Relaxed crystal structures

Tm4GaS2 (Cmcm), relaxed in r2SCAN:
{"group": "Cmcm", "cell": {"a": 3.825, "b": 12.664, "c": 13.048}, "sites": [["Tm", "4a", 0, 0, 0], ["Tm", "4c", 0, 0.4376, 0.25], ["Tm", "8f", 0, 0.2711, 0.6219], ["Ga", "4c", 0, 0.1079, 0.25], ["S", "8f", 0, 0.364, 0.0588]]}

Ni5GaS (P4/mmm), relaxed in r2SCAN:
{"group": "P4/mmm", "cell": {"a": 3.576, "c": 6.198}, "sites": [["Ni", "1a", 0, 0, 0], ["Ni", "4i", 0, 0.5, 0.2855], ["Ga", "1c", 0.5, 0.5, 0], ["S", "1b", 0, 0, 0.5]]}

Sc3GaS (Cmcm), relaxed in r2SCAN:
{"group": "Cmcm", "cell": {"a": 3.621, "b": 11.889, "c": 9.339}, "sites": [["S", "4a", 0, 0, 0], ["Ga", "4c", 0, 0.2531, 0.25], ["Sc", "4c", 0, 0.9344, 0.25], ["Sc", "8f", 0, 0.6424, 0.0564]]}

Sc4GaS3 (C2/m), relaxed in r2SCAN:
{"group": "C2/m", "cell": {"a": 12.555, "b": 3.662, "c": 6.563, "beta": 100.64}, "sites": [["Ga", "2a", 0, 0, 0], ["S", "2d", 0, 0.5, 0.5], ["S", "4i", 0.2499, 0, 0.7442], ["Sc", "4i", 0.1227, 0, 0.374], ["Sc", "4i", 0.6282, 0, 0.8701]]}

Zr4Ga2S (Pbam), relaxed in r2SCAN:
{"group": "Pbam", "cell": {"a": 7.401, "b": 11.128, "c": 3.527}, "sites": [["S", "2a", 0, 0, 0], ["Ga", "4h", 0.084, 0.338, 0.5], ["Zr", "4h", 0.2308, 0.066, 0.5], ["Zr", "4g", 0.3721, 0.2955, 0]]}
